Relaxed structures: amorphous Al0.5Ga0.5O1.09N0.27 on GaN

The learned potential PET-MAD made the insulator by melting and quenching. DFT then relaxed each cell, the stacks only partly.

A periodic stack with two interfaces, and hydrogen caps where the channel is cut (Al29Ga149H18N138O69), relaxed in r2SCAN:
403
Lattice="9.5674 5.5237 0 -9.5674 5.5237 0 0 0 46.5517" pbc="T T T"
Ga -1.633 2.706 0.043
Ga -1.508 8.288 0.042
Ga -6.314 5.548 0.099
Ga -3.159 5.506 0.116
Ga 6.417 5.479 0.11
Ga 4.77 8.237 0.061
Ga 1.616 8.308 0.193
N 0.039 1.871 0.528
N 3.21 1.882 0.609
N 1.593 4.628 0.616
N 4.759 4.594 0.582
N -3.147 7.381 0.638
N -1.487 10.148 0.595
N -7.936 4.649 0.67
N -4.748 4.563 0.685
N -1.577 4.562 0.659
N 0.025 7.325 0.66
N 3.191 7.345 0.718
N 6.368 7.318 0.701
Ga 0.015 1.839 2.525
Ga 3.187 1.859 2.572
Ga -7.978 4.621 2.603
Ga -4.782 4.593 2.624
Ga -1.584 4.596 2.603
Ga 1.593 4.605 2.56
Ga 4.769 4.601 2.569
Ga -0.001 7.35 2.609
Ga -3.188 7.375 2.597
Ga 3.192 7.354 2.632
Ga 6.378 7.363 2.629
Ga -1.564 10.135 2.567
N 0 0 3.237
N -4.784 2.762 3.237
N -1.595 2.762 3.237
N 1.595 2.762 3.237
N 4.784 2.762 3.237
N -6.378 5.524 3.237
N -3.189 5.524 3.237
N 0 5.524 3.237
N 3.189 5.524 3.237
N 6.378 5.524 3.237
N -1.595 8.286 3.237
N 1.595 8.286 3.237
Ga 0 0 5.194
Ga -4.784 2.762 5.194
Ga -1.595 2.762 5.194
Ga 1.595 2.762 5.194
Ga 4.784 2.762 5.194
Ga -6.378 5.524 5.194
Ga -3.189 5.524 5.194
Ga 0 5.524 5.194
Ga 3.189 5.524 5.194
Ga 6.378 5.524 5.194
Ga -1.595 8.286 5.194
Ga 1.595 8.286 5.194
N -3.189 1.841 5.834
N 0 1.841 5.834
N 3.189 1.841 5.834
N -7.973 4.603 5.834
N -4.784 4.603 5.834
N -1.595 4.603 5.834
N 1.595 4.603 5.834
N 4.784 4.603 5.834
N 7.973 4.603 5.834
N -3.189 7.365 5.834
N 0 7.365 5.834
N 3.189 7.365 5.834
Ga -3.189 1.841 7.792
Ga 0 1.841 7.792
Ga 3.189 1.841 7.792
Ga -7.973 4.603 7.792
Ga -4.784 4.603 7.792
Ga -1.595 4.603 7.792
Ga 1.595 4.603 7.792
Ga 4.784 4.603 7.792
Ga 7.973 4.603 7.792
Ga -3.189 7.365 7.792
Ga 0 7.365 7.792
Ga 3.189 7.365 7.792
N 0 0 8.432
N -4.784 2.762 8.432
N -1.595 2.762 8.432
N 1.595 2.762 8.432
N 4.784 2.762 8.432
N -6.378 5.524 8.432
N -3.189 5.524 8.432
N 0 5.524 8.432
N 3.189 5.524 8.432
N 6.378 5.524 8.432
N -1.595 8.286 8.432
N 1.595 8.286 8.432
Ga 0 0 10.389
Ga -4.784 2.762 10.389
Ga -1.595 2.762 10.389
Ga 1.595 2.762 10.389
Ga 4.784 2.762 10.389
Ga -6.378 5.524 10.389
Ga -3.189 5.524 10.389
Ga 0 5.524 10.389
Ga 3.189 5.524 10.389
Ga 6.378 5.524 10.389
Ga -1.595 8.286 10.389
Ga 1.595 8.286 10.389
N -3.189 1.841 11.029
N 0 1.841 11.029
N 3.189 1.841 11.029
N -7.973 4.603 11.029
N -4.784 4.603 11.029
N -1.595 4.603 11.029
N 1.595 4.603 11.029
N 4.784 4.603 11.029
N 7.973 4.603 11.029
N -3.189 7.365 11.029
N 0 7.365 11.029
N 3.189 7.365 11.029
H -3.189 1.841 12.049
H 0 1.841 12.049
H 3.189 1.841 12.049
H -7.973 4.603 12.049
H -1.595 4.603 12.049
H 4.784 4.603 12.049
H -3.189 7.365 12.049
H 0 7.365 12.049
H 3.189 7.365 12.049
H -3.189 1.841 16.009
H 0 1.841 16.009
H 3.189 1.841 16.009
H -7.973 4.603 16.009
H -1.595 4.603 16.009
H 4.784 4.603 16.009
H -3.189 7.365 16.009
H 0 7.365 16.009
H 3.189 7.365 16.009
N -3.189 1.841 17.029
N 0 1.841 17.029
N 3.189 1.841 17.029
N -7.973 4.603 17.029
N -4.784 4.603 17.029
N -1.595 4.603 17.029
N 1.595 4.603 17.029
N 4.784 4.603 17.029
N 7.973 4.603 17.029
N -3.189 7.365 17.029
N 0 7.365 17.029
N 3.189 7.365 17.029
Ga 0 0 17.669
Ga -4.784 2.762 17.669
Ga -1.595 2.762 17.669
Ga 1.595 2.762 17.669
Ga 4.784 2.762 17.669
Ga -6.378 5.524 17.669
Ga -3.189 5.524 17.669
Ga 0 5.524 17.669
Ga 3.189 5.524 17.669
Ga 6.378 5.524 17.669
Ga -1.595 8.286 17.669
Ga 1.595 8.286 17.669
N 0 0 19.626
N -4.784 2.762 19.626
N -1.595 2.762 19.626
N 1.595 2.762 19.626
N 4.784 2.762 19.626
N -6.378 5.524 19.626
N -3.189 5.524 19.626
N 0 5.524 19.626
N 3.189 5.524 19.626
N 6.378 5.524 19.626
N -1.595 8.286 19.626
N 1.595 8.286 19.626
Ga -3.189 1.841 20.266
Ga 0 1.841 20.266
Ga 3.189 1.841 20.266
Ga -7.973 4.603 20.266
Ga -4.784 4.603 20.266
Ga -1.595 4.603 20.266
Ga 1.595 4.603 20.266
Ga 4.784 4.603 20.266
Ga 7.973 4.603 20.266
Ga -3.189 7.365 20.266
Ga 0 7.365 20.266
Ga 3.189 7.365 20.266
N -3.189 1.841 22.223
N 0 1.841 22.223
N 3.189 1.841 22.223
N -7.973 4.603 22.223
N -4.784 4.603 22.223
N -1.595 4.603 22.223
N 1.595 4.603 22.223
N 4.784 4.603 22.223
N 7.973 4.603 22.223
N -3.189 7.365 22.223
N 0 7.365 22.223
N 3.189 7.365 22.223
Ga 0 0 22.863
Ga -4.784 2.762 22.863
Ga -1.595 2.762 22.863
Ga 1.595 2.762 22.863
Ga 4.784 2.762 22.863
Ga -6.378 5.524 22.863
Ga -3.189 5.524 22.863
Ga 0 5.524 22.863
Ga 3.189 5.524 22.863
Ga 6.378 5.524 22.863
Ga -1.595 8.286 22.863
Ga 1.595 8.286 22.863
N 0 0 24.82
N -4.784 2.762 24.82
N -1.595 2.762 24.82
N 1.595 2.762 24.82
N 4.784 2.762 24.82
N -6.378 5.524 24.82
N -3.189 5.524 24.82
N 0 5.524 24.82
N 3.189 5.524 24.82
N 6.378 5.524 24.82
N -1.595 8.286 24.82
N 1.595 8.286 24.82
Ga 3.185 1.845 25.474
Ga -3.201 1.861 25.475
Ga 0.004 1.853 25.472
Ga -4.783 4.604 25.485
Ga -1.608 4.61 25.474
Ga 1.603 4.599 25.474
Ga 4.777 4.595 25.455
Ga -3.192 7.355 25.492
Ga -0.004 7.37 25.452
Ga 3.19 7.366 25.462
Ga -1.591 10.117 25.457
Ga 1.595 10.125 25.468
N -3.251 1.895 27.433
N -0.001 1.874 27.413
N 3.172 1.851 27.426
N -4.817 4.613 27.43
N -1.631 4.635 27.417
N 1.618 4.606 27.43
N 4.771 4.575 27.4
N -3.215 7.336 27.45
N -0.031 7.374 27.387
N 3.16 7.366 27.39
N -1.606 10.103 27.411
N 1.572 10.122 27.424
Ga 6.35 5.535 27.932
Ga -0.003 5.537 27.969
Ga 9.544 5.533 28
Ga 1.563 8.274 28.035
Ga -1.623 2.797 28.055
Ga 1.612 2.775 28.123
Ga -6.404 5.531 28.057
Ga 3.215 5.541 28.066
Ga -4.793 8.267 28.057
Ga -1.62 8.256 28.082
Ga 4.681 8.322 28.122
Ga -3.238 5.491 28.188
O 6.528 5.662 29.741
O -0.041 0.19 29.848
O 0.105 5.418 29.823
O 1.491 7.949 29.849
O -6.497 5.598 29.908
O 3.567 5.716 29.881
O -1.616 7.88 29.922
O -4.722 8.172 29.949
O 4.144 8.54 29.938
N -1.485 2.887 29.956
N 1.678 2.797 30.129
N -3.469 5.38 30.125
Al 0.106 3.776 30.538
Ga -1.587 1.086 30.592
Ga -8.004 6.341 30.736
Ga -3.23 7.189 30.702
Al 3.02 7.233 30.743
Ga 0.066 7.1 30.796
Ga 3.363 3.207 31.028
Al -5.201 4.528 30.988
Al -2.419 4.113 31.1
Ga 5.345 5.684 31.155
O 1.697 6.71 31.902
O -0.793 4.235 32.001
O 4.515 4.288 32.043
O 4.276 6.958 32.096
O 0.364 1.077 32.16
N 7.035 6.21 32.228
O -1.05 6.825 32.243
N -3.784 3.765 32.265
O -6.381 4.955 32.279
O -3.66 7.334 32.566
O 2.856 2.313 32.656
Al 8.588 5.687 33.141
Ga 5.892 7.533 33.168
Al -0.448 5.291 33.426
Al -2.17 7.259 33.542
O -0.377 9.659 33.514
Ga 0.982 2.085 33.597
Ga 2.108 6.943 33.668
Ga -5.243 7.275 33.679
Ga 4.362 4.838 33.793
Ga -3.624 4.671 33.911
Al -6.771 4.855 33.97
O 0.614 3.869 34.105
O -2.05 5.587 34.194
O 0.365 6.685 34.338
O 2.115 8.742 34.34
O -0.79 1.397 34.38
O 5.276 6.31 34.539
O -7.694 6.297 34.632
O 4.828 3.264 34.689
N 2.82 5.5 34.712
N -5.06 5.636 34.716
Al 0.102 8.468 34.695
O -3.23 3.122 34.856
O -1.847 8.185 34.999
Ga 1.622 4.291 35.611
Ga 3.957 6.358 35.973
Al -0.929 1.276 36.09
O 2.643 2.816 36.288
Al 1.724 1.199 36.404
Ga 4.395 3.338 36.531
O 0.387 8.427 36.456
Al -3.141 2.983 36.559
O -9.33 5.62 36.639
O 0.264 2.462 36.677
Ga -4.787 5.754 36.717
O 7.049 6.754 36.828
Ga -2.307 7.947 36.763
O 0.875 5.033 37.142
O -6.634 5.595 37.128
N 4.627 5.065 37.255
N 2.87 7.317 37.381
N -4.1 7.547 37.427
N -4.511 3.941 37.517
Ga 0.907 6.886 37.503
Al -0.083 9.729 37.515
O -1.182 6.74 37.551
Ga 3.091 9.227 37.592
O -1.886 9.684 37.684
O -1.98 3.608 37.786
Ga -0.106 3.667 38.047
Al 6.329 5.481 38.032
Al 3.861 6.225 38.587
O 1.32 9.55 38.569
O 5.472 6.965 38.851
Al -3.322 3.124 39.051
Al -1.227 6.507 39.257
Al -4.08 8.188 39.313
O 0.509 6.832 39.505
O 0.828 3.289 39.64
O 5.78 4.456 39.676
O 2.934 5.548 39.923
O 3.805 2.339 40.008
O -1.384 4.987 40.045
N -2.627 7.381 40.12
O -2.036 2.445 40.186
Al 1.333 9.426 40.285
O -4.326 3.615 40.526
Ga 2.511 3.817 40.554
O 2.485 8.063 40.611
O -6.837 5.045 40.758
Al 1.621 6.482 40.923
Ga -0.596 3.5 41.015
O -0.22 9.358 40.971
Al -6.032 6.557 41.194
Al -5.877 3.608 41.298
Al -1.694 8.526 41.289
Ga -2.611 5.821 41.429
Ga 5.458 5.144 41.474
Al -3.09 2.722 41.559
O 1.259 4.777 41.753
O 3.892 4.164 42.05
O -4.525 6.146 42.101
O 6.772 3.999 42.258
N -2.297 4.196 42.344
N 5.642 6.825 42.331
O -0.184 2.393 42.405
O -1.419 7.111 42.374
O 2.591 1.71 42.492
O 1.36 7.028 42.812
O 3.242 9.049 42.989
Al 1 1.763 43.439
Ga 3.5 3.115 43.531
Ga 1.327 4.875 43.691
Al -0.286 7.149 43.698
Al 2.934 7.485 43.928
Al -1.838 4.36 44.048
Ga -4.508 6.242 43.953
Ga -2.908 9.182 44.034
Ga -7.485 4.598 44.066
Al 6.115 7.023 44.083
N 1.818 3.16 44.483
N -8.859 5.77 44.469
N -4.492 8.138 44.525
N -0.302 5.441 44.552
O 2.806 5.799 44.623
O -1.345 8.329 44.708
O -2.15 2.705 44.768
O -3.11 5.408 44.807
O 6.481 5.404 44.788
O -5.991 5.517 44.81
O 4.63 7.7 44.832
O 1.735 8.431 44.914
Ga -9.431 5.579 46.286
Ga 1.645 2.834 46.383
Ga -0.014 5.493 46.479
Ga 3.155 5.563 46.484
Ga -4.749 8.271 46.481

A periodic stack with two interfaces, and hydrogen caps where the channel is cut (Al29Ga149H18N138O69), relaxed in r2SCAN:
403
Lattice="9.5674 5.5237 0 -9.5674 5.5237 0 0 0 47.2084" pbc="T T T"
Ga -3.189 5.465 -0.004
Ga 3.202 5.467 0.045
Ga -6.405 5.571 0.006
Ga 1.547 8.267 0.002
Ga -1.589 2.742 0.102
Ga 4.719 8.236 0.11
Ga -4.766 8.283 0.127
Ga -1.588 8.266 0.071
N 0.029 1.831 0.631
N -4.826 4.583 0.631
N -1.565 4.606 0.603
N 1.572 4.606 0.632
N -1.533 10.141 0.63
N 1.601 10.12 0.607
N 3.159 1.893 0.652
N 4.834 4.612 0.68
N -3.178 7.317 0.664
N -0.008 7.35 0.68
N 3.121 7.318 0.662
N 6.36 7.348 0.677
Ga 0.014 1.834 2.579
Ga 3.175 1.853 2.595
Ga -4.792 4.605 2.592
Ga -1.585 4.611 2.578
Ga 1.585 4.599 2.575
Ga 4.793 4.611 2.615
Ga 7.986 4.613 2.579
Ga -3.183 7.357 2.608
Ga 0.003 7.359 2.604
Ga 3.172 7.357 2.607
Ga 6.376 7.357 2.614
Ga 1.589 10.128 2.571
N 0 0 3.237
N -4.784 2.762 3.237
N -1.595 2.762 3.237
N 1.595 2.762 3.237
N 4.784 2.762 3.237
N -6.378 5.524 3.237
N -3.189 5.524 3.237
N 0 5.524 3.237
N 3.189 5.524 3.237
N 6.378 5.524 3.237
N -1.595 8.286 3.237
N 1.595 8.286 3.237
Ga 0 0 5.194
Ga -4.784 2.762 5.194
Ga -1.595 2.762 5.194
Ga 1.595 2.762 5.194
Ga 4.784 2.762 5.194
Ga -6.378 5.524 5.194
Ga -3.189 5.524 5.194
Ga 0 5.524 5.194
Ga 3.189 5.524 5.194
Ga 6.378 5.524 5.194
Ga -1.595 8.286 5.194
Ga 1.595 8.286 5.194
N -3.189 1.841 5.835
N 0 1.841 5.835
N 3.189 1.841 5.835
N -7.973 4.603 5.835
N -4.784 4.603 5.835
N -1.595 4.603 5.835
N 1.595 4.603 5.835
N 4.784 4.603 5.835
N 7.973 4.603 5.835
N -3.189 7.365 5.835
N 0 7.365 5.835
N 3.189 7.365 5.835
Ga -3.189 1.841 7.792
Ga 0 1.841 7.792
Ga 3.189 1.841 7.792
Ga -7.973 4.603 7.792
Ga -4.784 4.603 7.792
Ga -1.595 4.603 7.792
Ga 1.595 4.603 7.792
Ga 4.784 4.603 7.792
Ga 7.973 4.603 7.792
Ga -3.189 7.365 7.792
Ga 0 7.365 7.792
Ga 3.189 7.365 7.792
N 0 0 8.432
N -4.784 2.762 8.432
N -1.595 2.762 8.432
N 1.595 2.762 8.432
N 4.784 2.762 8.432
N -6.378 5.524 8.432
N -3.189 5.524 8.432
N 0 5.524 8.432
N 3.189 5.524 8.432
N 6.378 5.524 8.432
N -1.595 8.286 8.432
N 1.595 8.286 8.432
Ga 0 0 10.389
Ga -4.784 2.762 10.389
Ga -1.595 2.762 10.389
Ga 1.595 2.762 10.389
Ga 4.784 2.762 10.389
Ga -6.378 5.524 10.389
Ga -3.189 5.524 10.389
Ga 0 5.524 10.389
Ga 3.189 5.524 10.389
Ga 6.378 5.524 10.389
Ga -1.595 8.286 10.389
Ga 1.595 8.286 10.389
N -3.189 1.841 11.029
N 0 1.841 11.029
N 3.189 1.841 11.029
N -7.973 4.603 11.029
N -4.784 4.603 11.029
N -1.595 4.603 11.029
N 1.595 4.603 11.029
N 4.784 4.603 11.029
N 7.973 4.603 11.029
N -3.189 7.365 11.029
N 0 7.365 11.029
N 3.189 7.365 11.029
H -3.189 1.841 12.049
H 0 1.841 12.049
H 3.189 1.841 12.049
H -7.973 4.603 12.049
H -1.595 4.603 12.049
H 4.784 4.603 12.049
H -3.189 7.365 12.049
H 0 7.365 12.049
H 3.189 7.365 12.049
H -3.189 1.841 16.009
H 0 1.841 16.009
H 3.189 1.841 16.009
H -7.973 4.603 16.009
H -1.595 4.603 16.009
H 4.784 4.603 16.009
H -3.189 7.365 16.009
H 0 7.365 16.009
H 3.189 7.365 16.009
N -3.189 1.841 17.029
N 0 1.841 17.029
N 3.189 1.841 17.029
N -7.973 4.603 17.029
N -4.784 4.603 17.029
N -1.595 4.603 17.029
N 1.595 4.603 17.029
N 4.784 4.603 17.029
N 7.973 4.603 17.029
N -3.189 7.365 17.029
N 0 7.365 17.029
N 3.189 7.365 17.029
Ga 0 0 17.669
Ga -4.784 2.762 17.669
Ga -1.595 2.762 17.669
Ga 1.595 2.762 17.669
Ga 4.784 2.762 17.669
Ga -6.378 5.524 17.669
Ga -3.189 5.524 17.669
Ga 0 5.524 17.669
Ga 3.189 5.524 17.669
Ga 6.378 5.524 17.669
Ga -1.595 8.286 17.669
Ga 1.595 8.286 17.669
N 0 0 19.626
N -4.784 2.762 19.626
N -1.595 2.762 19.626
N 1.595 2.762 19.626
N 4.784 2.762 19.626
N -6.378 5.524 19.626
N -3.189 5.524 19.626
N 0 5.524 19.626
N 3.189 5.524 19.626
N 6.378 5.524 19.626
N -1.595 8.286 19.626
N 1.595 8.286 19.626
Ga -3.189 1.841 20.266
Ga 0 1.841 20.266
Ga 3.189 1.841 20.266
Ga -7.973 4.603 20.266
Ga -4.784 4.603 20.266
Ga -1.595 4.603 20.266
Ga 1.595 4.603 20.266
Ga 4.784 4.603 20.266
Ga 7.973 4.603 20.266
Ga -3.189 7.365 20.266
Ga 0 7.365 20.266
Ga 3.189 7.365 20.266
N -3.189 1.841 22.223
N 0 1.841 22.223
N 3.189 1.841 22.223
N -7.973 4.603 22.223
N -4.784 4.603 22.223
N -1.595 4.603 22.223
N 1.595 4.603 22.223
N 4.784 4.603 22.223
N 7.973 4.603 22.223
N -3.189 7.365 22.223
N 0 7.365 22.223
N 3.189 7.365 22.223
Ga 0 0 22.863
Ga -4.784 2.762 22.863
Ga -1.595 2.762 22.863
Ga 1.595 2.762 22.863
Ga 4.784 2.762 22.863
Ga -6.378 5.524 22.863
Ga -3.189 5.524 22.863
Ga 0 5.524 22.863
Ga 3.189 5.524 22.863
Ga 6.378 5.524 22.863
Ga -1.595 8.286 22.863
Ga 1.595 8.286 22.863
N 0 0 24.82
N -4.784 2.762 24.82
N -1.595 2.762 24.82
N 1.595 2.762 24.82
N 4.784 2.762 24.82
N -6.378 5.524 24.82
N -3.189 5.524 24.82
N 0 5.524 24.82
N 3.189 5.524 24.82
N 6.378 5.524 24.82
N -1.595 8.286 24.82
N 1.595 8.286 24.82
Ga 7.974 4.609 25.442
Ga -3.183 1.844 25.464
Ga 3.179 1.848 25.473
Ga 0.01 1.863 25.479
Ga -7.968 4.605 25.45
Ga -4.783 4.607 25.458
Ga -1.594 4.604 25.487
Ga 1.585 4.597 25.496
Ga 4.784 4.61 25.457
Ga -3.194 7.353 25.451
Ga 0.003 7.352 25.459
Ga 3.185 7.367 25.454
N -3.182 1.85 27.412
N 0.029 1.903 27.42
N 3.191 1.86 27.409
N -7.959 4.614 27.393
N -4.78 4.601 27.403
N -1.608 4.605 27.448
N 1.568 4.615 27.441
N 4.79 4.631 27.403
N -3.193 7.332 27.404
N -0.005 7.338 27.411
N 3.167 7.384 27.402
N -1.574 10.137 27.386
Ga -1.596 8.282 27.943
Ga 0.02 0.056 27.96
Ga 4.787 2.782 27.979
Ga 3.165 5.527 28.026
Ga -6.362 5.552 28.046
Ga 1.569 8.294 28.009
Ga 4.776 8.281 27.995
Ga -1.583 2.757 28.085
Ga -3.203 5.498 28.089
Ga -0.021 5.502 28.148
Ga 6.406 5.538 28.054
Ga 1.629 2.791 28.245
O 0.194 0.238 29.794
O -1.686 8.218 29.817
O -4.578 8.272 29.844
O -1.568 2.751 29.95
O 3.149 5.742 29.866
O 4.685 8.262 29.882
O 1.153 8.525 29.859
O -3.28 5.061 29.98
N -6.333 5.526 29.967
N 6.45 5.481 29.975
N 2.056 2.984 30.071
N -0.14 5.557 30.115
Al -8.055 4.72 30.436
Ga 4.793 6.427 30.549
Al -0.204 7.465 30.55
Al -3.117 9.139 30.506
Al -4.903 4.414 30.583
Al -6.083 7.463 30.593
Al -1.699 4.401 30.713
Ga 1.659 4.702 30.724
Ga 8.11 6.299 30.802
O -0.932 10.228 31.778
O -7.882 4.579 32.163
O -5.466 7.278 32.23
O -3.012 8.77 32.182
O -5.236 4.227 32.325
O 4.822 6.17 32.276
O -0.232 7.616 32.299
O -0.95 1.612 32.425
O -2.112 4.285 32.425
O 1.765 5.333 32.481
Ga 0.273 0.206 32.955
Al -1.314 9.01 33.028
Al 2.798 9.172 33.207
Ga -3.672 7.55 33.349
Ga 3.423 6.011 33.351
Al 0.823 6.629 33.371
O 1.722 1.362 33.453
Al -1.638 2.863 33.527
Al -6.146 6.236 33.492
Ga -3.822 4.363 33.702
N 2.4 7.549 33.836
O -2.09 7.963 34.235
N -3.313 2.71 34.278
N -4.396 6.143 34.315
O -0.384 10.093 34.258
O -6.604 4.825 34.494
O -0.349 3.234 34.624
O 4.245 5.342 34.856
Ga 1.09 2.2 34.971
N 0.309 6.396 35.094
Ga 5.408 6.966 35.39
Ga -1.257 7.235 35.731
Al 2.023 7.5 35.789
N 2.055 3.438 36.02
Al -0.097 10.128 36.032
Ga 3.805 4.08 36.175
Ga 0.587 4.835 36.204
Ga -7.066 5.082 36.332
O 6.673 5.908 36.261
Ga -4.09 6.446 36.256
O 1.371 9.114 36.291
N 0.936 0.792 36.424
N 3.96 7.711 36.429
O -4.281 8.453 36.377
N -2.339 6.141 36.708
O -1.337 9.024 36.684
O 1.754 6.298 37.131
N -5.402 5.354 37.295
Al 1.234 2.475 37.525
Al -2.953 9.149 37.486
Ga -4.709 3.426 37.597
N -0.009 3.874 37.809
Al 7.104 6.544 37.803
O -2.951 2.725 37.866
O 4.033 4.859 37.895
Ga 3.338 6.607 38.001
Al -2.071 6.412 38.484
O 2.586 2.406 38.714
O 6.914 4.957 38.684
O -3.159 7.837 38.744
Ga -6.12 6.224 38.897
O -1.082 1.324 38.973
Al -1.514 3.244 39.036
O 4.055 7.972 39.056
Ga 0.494 5.206 39.19
O -0.533 6.697 39.217
O -2.68 4.969 39.282
Ga 3.202 4.085 39.434
O -7.384 5.059 39.398
Al 8.076 5.377 39.978
N 2.183 5.543 40.036
O -0.334 3.875 40.338
O 4.751 3.913 40.42
O -5.119 6.67 40.389
Al -3.872 7.944 40.354
O -2.613 2.784 40.559
O -0.347 9.663 40.587
Al -3.124 4.443 40.839
Al 3.963 8.078 40.786
Ga 1.479 9.839 40.849
O -4.844 4.117 41.183
O 2.261 8.187 41.267
O 7.081 5.63 41.471
O -2.614 8.103 41.463
Al 5.321 5.069 41.614
O 4.891 6.793 41.552
Ga 1.643 6.289 41.744
Al -0.985 8.403 41.757
Al -2.831 1.804 41.94
Ga -5.734 5.639 41.892
Al -0.511 3.818 42.052
O -2.082 4.726 42.302
O -7.594 5.58 42.263
O 0.023 7.07 42.468
O 0.962 4.475 42.737
O -0.876 2.218 42.801
O 4.843 4.375 43.08
N -4.426 6.117 43.058
O -0.674 9.29 43.271
O -3.454 2.664 43.419
O 2.493 6.38 43.466
Ga -3.408 4.631 43.612
O -6.303 3.958 43.768
Ga -7.71 5.082 44.164
Ga -0.018 7.55 44.325
Ga 1.638 4.849 44.399
Ga 3.132 7.823 44.353
Ga -0.206 1.961 44.501
Al -1.399 10.044 44.648
Al 4.89 4.405 44.738
Ga -4.856 6.632 44.715
Al 6.266 7.255 44.889
N 0.125 0.122 45.1
N 6.498 5.398 45.213
O 1.115 3.082 45.277
O 0.231 5.839 45.286
O 1.512 8.253 45.342
O -3.454 5.393 45.395
O -6.526 6.051 45.418
O -1.785 2.463 45.495
O 3.297 4.932 45.469
O 4.653 7.655 45.539
O -4.595 8.295 45.485
O -1.347 8.417 45.467
Ga 1.569 2.801 47.104
Ga -9.503 5.549 47.081
Ga 0.019 5.559 47.131
Ga 6.436 5.496 47.193
